Relaxed point defects in PbSr4O5 (I4)

Each is one defect in a periodic cell, named by the atoms that it adds and removes. Nearby atoms may have rearranged, and its site needn't be the most stable one. Unless it was free, the lattice is the bulk crystal's, which may come from another functional.

O in place of one Sr atom (O26Pb5Sr19, charge -3, atomic moments summing to 0.9 μB), loosely relaxed in r2SCAN:
50
Lattice="0 8.1496 -5.2186 8.1496 0 -5.2186 -4.0748 -4.0748 -7.8279" pbc="T T T"
O 4.079 4.066 -15.963
Sr 1.66 3.243 -15.644
O 2.851 -1.624 -13.196
Sr 2.584 0.761 -13.052
O 4.839 1.905 -13.114
Sr -0.793 2.341 -13.057
O -1.356 4.644 -13.052
O 1.623 3.16 -13.017
Pb 4.072 4.073 -13.027
O 5.123 -1.43 -11.907
O 4.088 4.035 -10.759
O -2.424 -0.811 -10.636
Sr 4.998 1.478 -10.572
O 2.626 0.873 -10.464
Sr -3.203 1.649 -10.493
Sr 1.646 3.209 -10.476
Sr -1.646 5.05 -10.47
O 0.839 -2.513 -10.372
Pb -0.089 -0.015 -10.404
O -0.838 2.496 -10.411
Sr 6.553 4.933 -10.43
O 0.826 5.608 -10.401
Sr 3.18 6.483 -10.409
Sr 3.285 -1.577 -10.342
O 5.493 7.245 -10.303
O 5.73 -0.805 -9.873
O 0.192 0.097 -8.236
Sr 2.493 0.88 -7.88
Sr -0.854 2.386 -7.88
O 1.569 3.246 -7.872
Sr 0.764 -2.339 -7.807
O 4.929 1.631 -7.818
Sr 7.373 2.46 -7.803
Pb 4.145 4.009 -7.837
O 6.641 4.904 -7.821
Sr 0.857 5.712 -7.784
O 3.231 6.606 -7.809
Pb -3.776 -3.444 -7.686
O 3.186 -1.431 -7.713
O -1.505 4.922 -7.747
Sr 5.762 -0.795 -7.567
O 4.056 4 -5.609
Sr 1.606 3.204 -5.292
Pb -0.038 -0.008 -5.153
O 2.404 0.794 -5.193
Sr 4.796 1.586 -5.152
O -0.844 2.484 -5.219
O 0.879 5.534 -5.239
O 0.07 0.032 -2.914
Sr 2.444 0.868 -2.495

O in place of one Pb atom (O26Pb4Sr20, charge -2), loosely relaxed in r2SCAN:
50
Lattice="0 8.1496 -5.2186 8.1496 0 -5.2186 -4.0748 -4.0748 -7.8279" pbc="T T T"
O 4.069 4.079 -16.702
Sr 1.702 3.271 -15.792
O 4.068 4.074 -15.211
O 3.174 -1.364 -13.119
Sr 2.431 0.91 -13.094
Sr -0.92 2.511 -13.089
O 4.942 1.568 -12.982
O 1.527 3.261 -12.985
Pb 4.1 4.067 -12.829
Sr 3.273 -1.692 -10.587
Sr -3.244 1.695 -10.562
Sr -1.703 4.895 -10.585
O 0.871 -2.5 -10.476
O 4.05 4.031 -10.55
O 5.455 7.223 -10.487
O 5.638 -0.865 -10.434
O -2.523 -0.849 -10.432
Pb 0.032 -0.013 -10.442
O 2.5 0.826 -10.423
Sr 4.922 1.607 -10.416
O -0.872 2.528 -10.443
Sr 1.581 3.234 -10.429
Sr 6.595 4.996 -10.43
O 0.777 5.624 -10.398
Sr 3.182 6.514 -10.425
O 0.018 0.025 -8.201
O -1.382 -3.143 -7.905
Sr 0.901 -2.44 -7.872
Sr -2.496 -0.9 -7.889
O 6.61 4.967 -7.854
O 3.252 -1.538 -7.805
Sr 5.705 -0.874 -7.788
Sr 2.461 0.818 -7.843
O 4.932 1.534 -7.827
Sr -0.863 2.436 -7.845
Sr 7.314 2.438 -7.804
O 1.565 3.213 -7.829
Pb 4.062 4.112 -7.787
O -1.55 4.906 -7.777
Sr 0.807 5.711 -7.778
O 3.23 6.584 -7.817
O 4.079 4.078 -5.527
Sr 5.018 1.571 -5.265
O 0.917 5.446 -5.262
Pb -0.027 -0.027 -5.183
O 2.533 0.81 -5.201
O -0.86 2.49 -5.205
Sr 1.666 3.177 -5.225
O 0.003 -0.002 -2.945
Sr 2.436 0.836 -2.582

O in place of one Pb atom (O26Pb4Sr20, charge -4), loosely relaxed in r2SCAN:
50
Lattice="0 8.1496 -5.2186 8.1496 0 -5.2186 -4.0748 -4.0748 -7.8279" pbc="T T T"
O 2.73 3.849 -17.177
Sr 1.584 3.232 -15.331
O 4.393 4.082 -14.946
O 3.204 -1.385 -13.23
Sr 2.436 0.839 -12.986
O 4.991 1.52 -13.045
Sr -0.906 2.477 -12.957
O 1.517 3.247 -12.879
O 0.015 0.044 -12.786
Pb 4.256 4.418 -12.847
Sr 3.289 -2.074 -10.745
O 5.517 -0.885 -10.629
O -2.513 -0.842 -10.469
Pb 0.079 -0.124 -10.46
Sr 4.918 1.691 -10.547
Sr -1.578 4.944 -10.498
O 0.714 -2.5 -10.404
O 2.546 0.856 -10.449
Sr -3.272 1.785 -10.42
O -0.867 2.567 -10.413
Sr 1.613 3.177 -10.379
O 0.844 5.514 -10.396
Sr 6.652 5.692 -10.335
Sr 3.083 6.426 -10.25
O 4.008 4.037 -9.971
O 3.156 -1.7 -8.218
Sr 5.75 -0.774 -8.169
O 4.949 1.611 -7.958
Sr -2.474 -0.866 -7.882
Sr 2.526 0.697 -7.867
Sr 7.334 2.501 -7.865
O -1.429 -3.18 -7.828
Sr 0.857 -2.424 -7.791
O 0.082 0.035 -7.827
Sr -0.825 2.456 -7.824
O 1.598 3.164 -7.794
Pb 4.139 3.936 -7.758
O -1.482 5.012 -7.833
O 6.574 4.971 -7.814
O 3.213 6.648 -7.767
Sr 0.84 5.723 -7.74
O 4.987 -1.051 -6.038
Pb 0.072 0.105 -5.232
O 2.434 0.768 -5.194
Sr 5.223 1.196 -5.231
O -0.757 2.356 -5.25
Sr 1.722 3.213 -5.203
O 0.964 5.505 -5.244
O 0.008 0.014 -2.837
Sr 2.365 0.843 -2.512

O in place of one Pb atom (O26Pb4Sr20, charge -3, atomic moments summing to 0.9 μB), loosely relaxed in r2SCAN:
50
Lattice="0 8.1496 -5.2186 8.1496 0 -5.2186 -4.0748 -4.0748 -7.8279" pbc="T T T"
O 2.978 3.79 -17.352
Sr 1.582 3.224 -15.547
O 4.224 4.111 -15.137
O 3.222 -1.348 -13.123
O 0.04 -0.005 -12.954
Sr 2.434 0.876 -13.02
O 4.964 1.596 -13.036
Sr -0.906 2.479 -13.015
O 1.54 3.265 -12.997
Pb 4.168 4.179 -12.944
O 5.269 7.148 -10.768
Sr 3.278 -1.81 -10.603
O 5.587 -0.847 -10.483
Sr 4.917 1.657 -10.458
Sr -3.284 1.76 -10.51
Sr -1.612 4.942 -10.497
O 0.8 -2.496 -10.416
O -2.508 -0.85 -10.431
Pb 0.018 -0.06 -10.443
O 2.532 0.834 -10.427
O -0.876 2.554 -10.434
Sr 1.613 3.205 -10.414
Sr 6.629 5.192 -10.371
O 0.815 5.561 -10.397
Sr 3.126 6.454 -10.367
O 4.046 4.026 -10.092
O 0.036 0.033 -8.004
O 3.214 -1.594 -7.942
Sr -2.478 -0.855 -7.859
Sr 5.708 -0.842 -7.911
Sr 2.475 0.789 -7.851
O -1.429 -3.162 -7.828
Sr 0.852 -2.424 -7.829
O 4.945 1.572 -7.844
Sr -0.836 2.448 -7.834
Sr 7.34 2.465 -7.792
O 1.569 3.187 -7.828
Pb 4.102 4 -7.775
O -1.528 4.94 -7.813
O 6.588 4.935 -7.814
Sr 0.824 5.725 -7.753
O 3.187 6.617 -7.798
Pb 0.02 0.08 -5.202
O 2.475 0.777 -5.203
Sr 5.154 1.414 -5.194
O -0.815 2.458 -5.211
Sr 1.72 3.193 -5.202
O 0.962 5.452 -5.244
O -0.003 0.016 -2.932
Sr 2.401 0.83 -2.539

Sr in place of one O atom (O24Pb5Sr21, charge +2), loosely relaxed in r2SCAN:
50
Lattice="0 8.1496 -5.2186 8.1496 0 -5.2186 -4.0748 -4.0748 -7.8279" pbc="T T T"
Pb 4.069 4.118 -18.047
Sr 1.177 3.286 -15.868
Sr 3.486 2.639 -14.388
O 1.565 3.124 -13.163
O 4.997 1.515 -13.084
Sr -0.847 2.487 -13.106
O 3.21 -1.618 -12.919
Sr 2.207 0.565 -12.876
Pb 4.42 4.758 -12.791
Sr -2.749 1.304 -10.712
O 4.156 4.25 -10.731
Sr 4.901 1.712 -10.528
Sr 1.633 3.23 -10.5
O 0.868 5.577 -10.469
O 0.878 -2.45 -10.375
Sr 3.328 -1.558 -10.37
O -2.499 -0.957 -10.403
O 5.649 -0.757 -10.375
Pb 0.126 -0.194 -10.398
O 2.503 0.778 -10.412
O -0.8 2.663 -10.391
Sr -1.48 5.028 -10.44
Sr 3.089 6.609 -10.388
O 5.543 7.344 -10.421
Sr 6.639 5.017 -10.316
O 0.04 -0.037 -8.241
Sr -0.808 2.458 -7.878
O 1.636 3.241 -7.872
Sr 0.844 -2.481 -7.811
Sr -2.451 -0.862 -7.813
Sr 5.873 -0.56 -7.757
Sr 2.44 0.845 -7.833
O 4.873 1.72 -7.829
Sr 7.325 2.509 -7.821
Pb 3.983 3.983 -7.848
O 6.752 4.968 -7.803
Sr 0.813 5.765 -7.791
O 3.068 6.67 -7.805
O -1.516 -3.2 -7.742
O 3.341 -1.43 -7.705
O -1.543 5.131 -7.666
O 4.011 4.021 -5.624
Pb -0.086 0.125 -5.31
Sr 1.634 3.153 -5.324
O 2.515 0.862 -5.203
Sr 4.851 1.6 -5.241
O -0.866 2.518 -5.228
O 0.951 5.528 -5.23
O -0.013 0.091 -3.156
Sr 2.26 0.836 -2.556

Sr in place of one O atom (O24Pb5Sr21, charge +4), relaxed in r2SCAN:
50
Lattice="0 8.1496 -5.2186 8.1496 0 -5.2186 -4.0748 -4.0748 -7.8279" pbc="T T T"
Sr 3.822 3.032 -16.925
O 2.896 1.207 -15.629
Sr 1.256 3.122 -15.414
Sr 2.508 0.914 -13.077
Pb 4.069 4.149 -13.148
O 1.495 3.252 -12.962
O 5.013 1.552 -12.929
Sr -0.913 2.444 -12.897
O 3.208 -1.451 -12.831
O 4.022 4.029 -11.014
Sr 6.361 4.83 -10.558
Sr 1.604 3.26 -10.455
Pb 0.244 -0.069 -10.408
O 2.352 0.773 -10.383
Sr 4.848 1.638 -10.44
O -0.935 2.586 -10.353
Sr 3.244 6.467 -10.406
O 0.935 -2.49 -10.346
Sr 3.244 -1.516 -10.331
Sr -1.441 5.011 -10.272
O 0.878 5.667 -10.319
O 5.583 -0.844 -10.243
O 5.733 7.266 -10.178
Sr -2.82 1.014 -10.051
O -2.892 -1.383 -9.824
Pb -3.762 -3.109 -8.587
O 0.054 0.037 -8.225
Sr 7.023 2.734 -8.034
Sr 5.719 -0.777 -7.757
O 4.832 1.614 -7.772
Sr -0.782 2.501 -7.799
Pb 3.873 4.008 -7.775
O -1.654 4.927 -7.764
Sr 0.852 -2.453 -7.748
O 3.267 -1.635 -7.744
Sr 2.444 0.792 -7.737
O 1.695 3.282 -7.746
Sr 0.798 5.798 -7.717
O 3.075 6.613 -7.706
O -1.655 -3.202 -7.589
Sr -2.199 -0.719 -7.436
O 4.08 4.075 -5.614
Sr 1.644 3.228 -5.269
O 2.5 0.828 -5.179
Sr 4.986 1.62 -5.192
O -0.862 2.52 -5.209
Pb 0.089 0.085 -5.143
O 0.838 5.529 -5.098
O -0.009 0.072 -2.969
Sr 2.606 0.871 -2.746

Sr in place of one O atom (O24Pb5Sr21, charge +3, atomic moments summing to 0.4 μB), loosely relaxed in r2SCAN:
50
Lattice="0 8.1496 -5.2186 8.1496 0 -5.2186 -4.0748 -4.0748 -7.8279" pbc="T T T"
Sr 3.686 2.883 -17.031
Sr 1.272 3.184 -15.404
Sr 2.495 0.931 -13.074
Pb 4.038 4.116 -13.122
O 1.49 3.265 -12.962
O 3.153 -1.381 -12.917
O 5.032 1.556 -12.922
Sr -0.914 2.455 -12.902
O 3.996 4.014 -10.914
Sr 6.308 4.755 -10.581
O 0.924 -2.464 -10.358
Sr 3.28 -1.563 -10.383
Pb 0.247 -0.059 -10.411
O 2.36 0.784 -10.397
Sr 4.841 1.619 -10.418
O -0.897 2.57 -10.35
Sr 1.59 3.273 -10.441
Sr 3.23 6.475 -10.398
O 5.627 -0.802 -10.25
Sr -1.52 4.974 -10.318
O 0.847 5.679 -10.327
O 5.652 7.237 -10.248
Sr -2.848 1.069 -10.057
O -2.861 -1.318 -9.805
Pb -3.733 -3.077 -8.429
O 0.085 0.065 -8.213
Sr 7.06 2.677 -7.983
Sr 0.882 -2.429 -7.754
O 3.277 -1.614 -7.753
Sr 5.716 -0.792 -7.751
O 4.837 1.606 -7.77
Sr -0.764 2.51 -7.801
Pb 3.895 4.028 -7.758
O -1.617 4.927 -7.767
O 6.907 5.225 -7.791
O -1.506 -3.141 -7.713
Sr 2.459 0.792 -7.742
O 1.703 3.276 -7.749
Sr 0.805 5.79 -7.73
O 3.101 6.617 -7.704
Sr -2.147 -0.685 -7.454
O 4.073 4.081 -5.579
Sr 1.643 3.206 -5.266
O 2.519 0.83 -5.163
Sr 4.966 1.62 -5.193
O -0.871 2.51 -5.198
Pb 0.071 0.052 -5.106
O 0.884 5.487 -5.147
O -0.002 0.065 -2.93
Sr 2.57 0.892 -2.69

Sr in place of one O atom (O24Pb5Sr21, charge +1, atomic moments summing to 0.6 μB), loosely relaxed in r2SCAN:
50
Lattice="0 8.1496 -5.2186 8.1496 0 -5.2186 -4.0748 -4.0748 -7.8279" pbc="T T T"
Pb 4.064 4.123 -18.07
Sr 1.237 3.252 -15.854
Sr 3.55 2.745 -14.257
O 1.541 3.107 -13.15
O 5.015 1.493 -13.05
Sr -0.855 2.476 -13.104
O 3.22 -1.619 -12.964
Sr 2.203 0.555 -12.919
Pb 4.48 4.897 -12.598
Sr -2.811 1.312 -10.708
O 2.481 0.773 -10.459
Sr 4.909 1.686 -10.512
Sr 1.628 3.236 -10.513
O 0.862 5.615 -10.496
O 0.842 -2.477 -10.409
Sr 3.296 -1.587 -10.369
O -2.521 -0.955 -10.42
O 5.637 -0.794 -10.382
Pb 0.115 -0.162 -10.408
O -0.824 2.631 -10.421
O 4.019 4.019 -10.428
Sr -1.5 5.009 -10.421
Sr 3.09 6.616 -10.408
O 5.558 7.353 -10.409
Sr 6.659 5.011 -10.322
O 0.022 -0.019 -8.218
Sr 2.425 0.869 -7.869
Sr -0.825 2.487 -7.892
O 1.661 3.272 -7.88
Pb 3.978 3.984 -7.877
O -1.52 -3.209 -7.771
Sr 0.85 -2.472 -7.836
O 3.185 -1.377 -7.83
Sr -2.435 -0.868 -7.812
Sr 5.881 -0.579 -7.789
O 4.88 1.695 -7.831
Sr 7.314 2.506 -7.837
O -1.399 5.04 -7.81
O 6.842 5.059 -7.792
Sr 0.857 5.776 -7.816
O 3.105 6.693 -7.843
O 3.998 4.003 -5.502
Pb -0.068 0.113 -5.321
Sr 1.643 3.158 -5.32
O 2.498 0.854 -5.231
Sr 4.857 1.599 -5.234
O -0.859 2.548 -5.235
O 0.944 5.522 -5.246
O -0.011 0.106 -3.158
Sr 2.276 0.848 -2.56

Pb in place of one O atom (O24Pb6Sr20, charge +2), relaxed in r2SCAN:
50
Lattice="0 8.1496 -5.2186 8.1496 0 -5.2186 -4.0748 -4.0748 -7.8279" pbc="T T T"
Pb 4.432 3.073 -16.491
O 3.049 1.338 -15.657
Sr 1.369 3.243 -15.575
Sr 2.545 0.971 -13.099
Pb 4.094 4.177 -13.051
O 1.574 3.275 -12.993
O 3.046 -1.443 -12.924
Sr -0.83 2.463 -12.886
O 5.006 1.447 -12.752
O 4.104 4.118 -10.892
O 0.838 -2.517 -10.362
Sr 3.177 -1.595 -10.386
O -2.697 -1.163 -10.378
Pb 0.309 0.028 -10.445
Sr 4.93 1.644 -10.367
Sr 1.725 3.295 -10.42
Sr 6.477 5.019 -10.402
O 0.895 5.702 -10.357
Sr 3.215 6.536 -10.425
O 5.479 7.452 -10.436
O 5.524 -1.026 -10.337
O 2.481 0.814 -10.347
O -0.551 2.48 -10.261
Sr -1.38 4.915 -10.261
Sr -2.518 1.017 -9.739
O -0.089 0.021 -8.274
Sr 5.622 -0.819 -7.883
Sr 7.174 2.607 -7.902
Sr 0.808 -2.435 -7.806
O 3.199 -1.607 -7.786
Sr 2.419 0.831 -7.761
Pb 3.874 4.091 -7.759
O 4.808 1.571 -7.748
O 1.708 3.316 -7.709
O -1.575 4.926 -7.713
Sr 0.81 5.782 -7.723
O 3.172 6.516 -7.748
O -1.533 -3.297 -7.638
Sr -0.738 2.497 -7.622
Sr -2.452 -1.057 -7.54
Pb 7.506 0.431 -5.621
O 4.022 4.153 -5.589
Pb 0.097 -0.01 -5.207
O 2.361 0.837 -5.168
Sr 4.675 1.763 -5.163
O 0.812 5.725 -5.16
O -0.883 2.667 -5.136
Sr 1.566 3.288 -5.041
O -0.027 -0.063 -3.071
Sr 2.347 0.789 -2.469

Pb in place of one O atom (O24Pb6Sr20, charge +4), relaxed in r2SCAN:
50
Lattice="0 8.1496 -5.2186 8.1496 0 -5.2186 -4.0748 -4.0748 -7.8279" pbc="T T T"
Pb 3.744 3.04 -16.993
Sr 1.266 3.156 -15.357
Pb 4.092 4.129 -13.109
Sr 2.493 0.921 -13.041
O 3.208 -1.434 -12.887
O 5 1.572 -12.911
Sr -0.94 2.464 -12.881
O 1.443 3.224 -12.928
O 4.006 4.023 -10.954
Sr 6.34 4.767 -10.558
Sr 3.26 -1.591 -10.356
Pb 0.242 -0.043 -10.391
O 2.38 0.75 -10.39
Sr 4.846 1.61 -10.412
Sr 1.604 3.255 -10.434
Sr 3.23 6.468 -10.387
O 0.939 -2.501 -10.347
O 5.606 -0.865 -10.271
O -0.854 2.545 -10.336
Sr -1.498 4.951 -10.321
O 0.859 5.664 -10.319
O 5.813 7.211 -10.192
Sr -2.846 1.109 -10.048
O -2.867 -1.321 -9.886
Pb -3.737 -3.119 -8.566
O 0.077 0.05 -8.196
Sr 7.043 2.715 -8.011
O 6.938 5.304 -7.903
Sr 5.71 -0.802 -7.784
O 4.86 1.591 -7.753
Sr -0.754 2.487 -7.782
O -1.65 4.904 -7.774
Sr 0.778 5.794 -7.754
O -1.581 -3.157 -7.689
Sr 0.869 -2.443 -7.744
O 3.272 -1.605 -7.719
Sr 2.468 0.798 -7.732
O 1.689 3.302 -7.698
Pb 3.856 4.043 -7.75
O 3.075 6.588 -7.704
Sr -2.194 -0.706 -7.482
O 4.06 4.09 -5.578
O 2.523 0.846 -5.167
Sr 4.977 1.642 -5.191
O -0.846 2.495 -5.196
Sr 1.637 3.218 -5.217
Pb 0.071 0.062 -5.134
O 0.725 5.575 -5.069
O -0.02 0.06 -2.952
Sr 2.612 0.888 -2.716

Pb in place of one O atom (O24Pb6Sr20, charge -2), loosely relaxed in r2SCAN:
50
Lattice="0 8.1496 -5.2186 8.1496 0 -5.2186 -4.0748 -4.0748 -7.8279" pbc="T T T"
Sr 1.299 3.091 -15.638
Pb 4.068 4.08 -15.607
O 3.174 -1.426 -13.052
Sr 2.45 0.95 -13.104
O 0.015 -0.01 -13.035
O 1.395 3.184 -12.987
O 4.983 1.459 -12.947
Sr -0.933 2.472 -12.934
Pb 4.186 4.091 -12.861
Sr 3.139 -1.304 -10.491
Sr -1.304 5.06 -10.466
O 5.565 7.264 -10.451
O 0.771 -2.463 -10.446
O -2.559 -0.999 -10.375
O 5.706 -0.715 -10.412
Pb 0.012 0.01 -10.408
O 2.528 0.994 -10.389
Sr -3.113 1.315 -10.397
Sr 4.937 1.689 -10.411
O -0.767 2.473 -10.377
Sr 1.672 3.259 -10.42
O 0.995 5.619 -10.4
Sr 3.214 6.534 -10.438
Sr 6.561 4.927 -10.345
O 4.137 4.095 -10.116
O 0 0.013 -8.088
Sr 0.961 -2.487 -7.925
Sr 5.658 -0.867 -7.859
Sr -0.862 2.462 -7.857
O -1.378 -3.168 -7.802
O 3.216 -1.404 -7.769
Sr -2.44 -0.926 -7.756
Sr 2.41 0.876 -7.775
O 4.898 1.588 -7.784
Sr 7.289 2.369 -7.777
O 1.504 3.212 -7.782
Pb 4.092 3.973 -7.757
O 6.521 4.779 -7.802
Sr 0.842 5.688 -7.766
O 3.066 6.613 -7.753
O -1.513 4.946 -7.716
Pb 8.052 -0.037 -5.27
Pb -0.029 0.106 -5.236
O 2.554 0.852 -5.176
O -0.822 2.466 -5.179
Sr 1.672 3.184 -5.223
O 0.869 5.464 -5.172
Sr 4.93 1.629 -5.148
O -0.05 -0.023 -3.036
Sr 2.405 0.831 -2.567

Pb in place of one O atom (O24Pb6Sr20, charge -4), loosely relaxed in r2SCAN:
50
Lattice="0 8.1496 -5.2186 8.1496 0 -5.2186 -4.0748 -4.0748 -7.8279" pbc="T T T"
Pb 4.089 4.071 -15.92
Sr 1.288 3.13 -15.549
Pb 4.182 4.124 -13.161
Sr 2.381 1.052 -13.074
O 1.29 3.265 -12.991
O 5.029 1.406 -12.943
Sr -1.097 2.493 -12.881
O 3.08 -1.084 -12.78
Sr 4.911 1.739 -10.465
Sr 3.266 6.508 -10.465
O 5.551 7.22 -10.483
O 0.763 -2.48 -10.398
Sr 3.084 -1.277 -10.377
O 5.755 -0.698 -10.367
Pb -0.004 0.037 -10.41
Sr 1.686 3.292 -10.433
Sr -1.291 5.043 -10.382
Sr 6.669 4.978 -10.352
O 1.002 5.637 -10.403
O -2.58 -1.075 -10.301
O 2.506 1.052 -10.337
Sr -3.132 1.26 -10.277
O -0.725 2.471 -10.341
O 4.157 4.098 -10.112
O 0.056 0.037 -8.127
Sr 0.907 -2.427 -7.873
O -1.366 -3.152 -7.806
O 3.205 -1.341 -7.796
Sr 5.671 -0.858 -7.847
O 4.908 1.596 -7.83
Sr -0.863 2.424 -7.835
Sr 7.266 2.394 -7.805
O 1.488 3.209 -7.773
Pb 4.122 4.008 -7.751
O 6.485 4.808 -7.783
O -1.459 4.926 -7.816
O 3.083 6.565 -7.766
Sr -2.632 -1.052 -7.702
Sr 2.448 0.926 -7.742
Sr 0.875 5.651 -7.747
Pb 7.907 -0.098 -5.681
Pb -0.081 0.086 -5.307
O 4.096 4.066 -5.25
O -0.843 2.428 -5.195
Sr 1.749 3.064 -5.2
O 2.692 0.788 -5.145
Sr 5.099 1.636 -5.122
O 0.983 5.144 -4.862
O -0.018 -0.021 -3.137
Sr 2.409 0.793 -2.558

Pb in place of one O atom (O24Pb6Sr20, charge +3, atomic moments summing to 0.7 μB), loosely relaxed in r2SCAN:
50
Lattice="0 8.1496 -5.2186 8.1496 0 -5.2186 -4.0748 -4.0748 -7.8279" pbc="T T T"
Pb 3.662 3.197 -17.049
Sr 1.256 3.084 -15.327
Pb 4.114 4.109 -13.076
Sr 2.458 0.887 -13.005
O 3.256 -1.456 -12.929
O 4.979 1.587 -12.889
Sr -0.95 2.457 -12.871
O 1.433 3.204 -12.899
O 4.015 4.037 -10.92
Sr 6.359 4.762 -10.466
O 0.954 -2.542 -10.351
Sr 3.246 -1.558 -10.362
Pb 0.179 -0.007 -10.378
Sr 4.872 1.613 -10.391
Sr 1.623 3.239 -10.411
Sr 3.222 6.471 -10.378
O -2.555 -0.987 -10.35
O 5.624 -0.872 -10.326
O 2.462 0.789 -10.347
O -0.86 2.548 -10.325
Sr -1.485 4.964 -10.322
O 0.859 5.651 -10.318
O 5.715 7.198 -10.183
Sr -3 1.3 -10.097
Pb -3.678 -3.206 -8.581
O 0.069 0.029 -8.173
Sr 7.181 2.665 -7.969
Sr 0.886 -2.458 -7.756
Sr 5.704 -0.822 -7.792
Sr -0.754 2.472 -7.758
O 6.738 5.107 -7.787
O -1.53 -3.157 -7.665
O 3.275 -1.593 -7.73
Sr 2.463 0.818 -7.731
O 4.904 1.594 -7.727
O 1.651 3.282 -7.693
Pb 3.888 4.001 -7.738
O -1.654 4.89 -7.743
Sr 0.779 5.755 -7.741
O 3.046 6.596 -7.677
Sr -2.249 -0.703 -7.605
O 4.05 4.081 -5.557
Pb 0.051 0.023 -5.167
O 2.545 0.826 -5.182
Sr 4.977 1.64 -5.181
O -0.848 2.48 -5.192
Sr 1.635 3.227 -5.135
O 0.683 5.615 -4.991
O -0.049 -0.027 -2.988
Sr 2.623 0.914 -2.741

Pb in place of one O atom (O24Pb6Sr20, charge +1, atomic moments summing to 0.6 μB), loosely relaxed in r2SCAN:
50
Lattice="0 8.1496 -5.2186 8.1496 0 -5.2186 -4.0748 -4.0748 -7.8279" pbc="T T T"
O 2.981 1.628 -15.604
Sr 1.139 3.259 -15.573
Pb 4.051 3.68 -15.632
Sr 2.508 0.976 -13.15
O 3.152 -1.553 -13.07
O 1.449 3.221 -13.017
O 5.033 1.463 -12.923
Sr -0.942 2.469 -12.904
Pb 4.214 4.181 -12.72
Sr 3.164 -1.473 -10.464
O 0.773 -2.425 -10.427
O -2.675 -1.122 -10.366
O 5.523 -0.96 -10.401
Pb 0.189 -0.043 -10.437
O 2.439 0.84 -10.441
Sr 4.95 1.62 -10.413
Sr 1.668 3.251 -10.445
Sr -1.354 5.014 -10.397
O 0.928 5.682 -10.401
Sr 3.221 6.516 -10.402
O 5.579 7.376 -10.443
Sr -2.741 1.168 -10.266
O -0.713 2.606 -10.306
O 4.123 4.08 -10.342
Sr 6.631 5.034 -10.248
O 0.036 0.009 -8.197
Sr 5.655 -0.855 -7.863
Sr 7.243 2.322 -7.862
O -1.487 -3.216 -7.755
Sr 0.879 -2.466 -7.839
O 3.247 -1.579 -7.793
Sr 2.442 0.808 -7.801
O 4.834 1.551 -7.8
Sr -0.817 2.46 -7.759
O 1.764 3.277 -7.775
Pb 3.949 4.029 -7.754
O 3.028 6.525 -7.778
Sr -2.425 -0.944 -7.729
O -1.61 4.922 -7.684
Sr 0.782 5.716 -7.709
Pb 7.862 0.152 -5.408
O 4.051 4.07 -5.439
Pb 0.086 0.02 -5.271
O 2.422 0.786 -5.187
Sr 4.823 1.679 -5.214
Sr 1.628 3.198 -5.164
O 0.894 5.512 -5.152
O -0.854 2.557 -5.148
O -0.071 -0.029 -3.094
Sr 2.319 0.795 -2.517

Pb in place of one O atom (O24Pb6Sr20, charge -1, atomic moments summing to 0.6 μB), loosely relaxed in r2SCAN:
50
Lattice="0 8.1496 -5.2186 8.1496 0 -5.2186 -4.0748 -4.0748 -7.8279" pbc="T T T"
Sr 1.299 3.071 -15.615
Pb 4.093 4.081 -15.62
O 3.186 -1.497 -13.056
Sr 2.435 0.925 -13.089
O 0.01 -0.001 -13.022
O 4.965 1.515 -12.965
O 1.43 3.195 -12.998
Sr -0.921 2.47 -12.935
Pb 4.189 4.082 -12.798
Sr 3.157 -1.308 -10.468
Sr -1.299 5.085 -10.454
O 5.599 7.299 -10.468
O 0.839 -2.51 -10.435
O -2.539 -0.978 -10.382
O 5.694 -0.709 -10.417
Pb 0.003 0.008 -10.402
O 2.522 0.969 -10.406
Sr -3.143 1.305 -10.379
Sr 4.943 1.688 -10.406
O -0.83 2.512 -10.379
Sr 1.669 3.249 -10.415
O 0.999 5.615 -10.409
Sr 3.216 6.541 -10.429
Sr 6.566 4.933 -10.331
O 4.133 4.1 -10.128
O -0.003 0.002 -8.081
Sr 0.935 -2.48 -7.901
Sr 5.657 -0.875 -7.875
O -1.417 -3.185 -7.804
O 3.218 -1.457 -7.795
Sr 2.408 0.864 -7.772
O 4.891 1.582 -7.791
Sr -0.847 2.447 -7.847
Sr 7.286 2.377 -7.796
O 1.522 3.21 -7.787
Pb 4.078 3.961 -7.758
O 6.536 4.778 -7.79
Sr 0.849 5.687 -7.777
O 3.071 6.615 -7.771
Sr -2.437 -0.917 -7.746
O -1.536 4.915 -7.72
Pb 8.022 -0.024 -5.333
Pb -0.006 0.124 -5.229
O 2.537 0.862 -5.183
O -0.814 2.476 -5.18
Sr 1.67 3.21 -5.22
O 0.86 5.535 -5.173
Sr 4.915 1.638 -5.148
O -0.045 -0.024 -3.021
Sr 2.41 0.832 -2.575

Pb in place of one O atom (O24Pb6Sr20, charge -3, atomic moments summing to 0.5 μB), loosely relaxed in r2SCAN:
50
Lattice="0 8.1496 -5.2186 8.1496 0 -5.2186 -4.0748 -4.0748 -7.8279" pbc="T T T"
Pb 4.105 4.075 -15.791
Sr 1.304 3.118 -15.584
Sr 2.417 1.016 -13.081
O 3.14 -1.194 -12.969
O 0.023 -0.01 -13.004
O 5.006 1.46 -12.956
O 1.338 3.24 -12.999
Pb 4.176 4.11 -13.04
Sr -1.027 2.502 -12.895
Sr 3.111 -1.291 -10.454
O 5.549 7.213 -10.47
O 0.778 -2.479 -10.432
O 5.733 -0.703 -10.392
Pb 0.009 0.04 -10.406
O 2.519 1.022 -10.375
Sr 4.926 1.713 -10.433
O -0.743 2.462 -10.36
Sr 1.679 3.279 -10.423
Sr -1.285 5.064 -10.402
O 1.006 5.628 -10.4
Sr 3.238 6.512 -10.449
O -2.567 -1.045 -10.347
Sr -3.135 1.271 -10.35
Sr 6.599 4.918 -10.344
O 4.138 4.085 -10.089
O 0.012 0.028 -8.076
Sr 0.937 -2.447 -7.9
Sr 5.66 -0.857 -7.865
O -1.362 -3.143 -7.809
O 3.214 -1.372 -7.809
Sr 2.428 0.895 -7.759
O 4.899 1.591 -7.801
Sr -0.857 2.441 -7.85
O 1.506 3.208 -7.786
Pb 4.102 3.999 -7.757
O 6.502 4.802 -7.8
O -1.481 4.946 -7.777
O 3.084 6.583 -7.755
Sr -2.517 -0.97 -7.731
Sr 7.273 2.384 -7.748
Sr 0.865 5.665 -7.713
Pb 7.884 -0.093 -5.501
Pb -0.049 0.1 -5.256
O 2.634 0.802 -5.164
O -0.836 2.439 -5.181
Sr 1.712 3.101 -5.194
Sr 5.002 1.641 -5.134
O 0.938 5.253 -5.052
O -0.029 -0.02 -3.069
Sr 2.414 0.806 -2.551
